Relaxed structures from a DFT study of the gas-phase oxidative addition Ir(CH2CHCH2)(CO)3 + SiH2Cl2 → Ir(CH2CHCH2)(SiH2Cl)Cl(CO)3

They can include metastable forms and fragments. Learned potentials proposed many of the starting structures.

A free molecule (6 C, 2 Cl, 7 H, 1 Ir, 3 O and 1 Si atoms, singlet), relaxed in ωB97X-D3(BJ):
20
pbc="F F F"
Ir -0.186 1.026 -0.174
C 0.617 -0.953 -0.426
H 1.052 -1.313 0.519
H 1.436 -0.826 -1.148
C -0.389 -1.943 -0.921
H -0.649 -1.877 -1.987
C -0.993 -2.876 -0.178
H -0.761 -2.995 0.887
H -1.73 -3.561 -0.607
C -1.174 0.279 1.254
O -1.744 -0.2 2.111
C -1.519 0.705 -1.713
O -2.2 0.562 -2.601
C -0.63 2.933 0.169
O -0.807 4.028 0.39
Cl 1.386 1.82 -1.77
Si 1.765 1.305 1.159
H 2.886 0.497 0.64
H 2.159 2.729 1.274
Cl 1.481 0.661 3.121
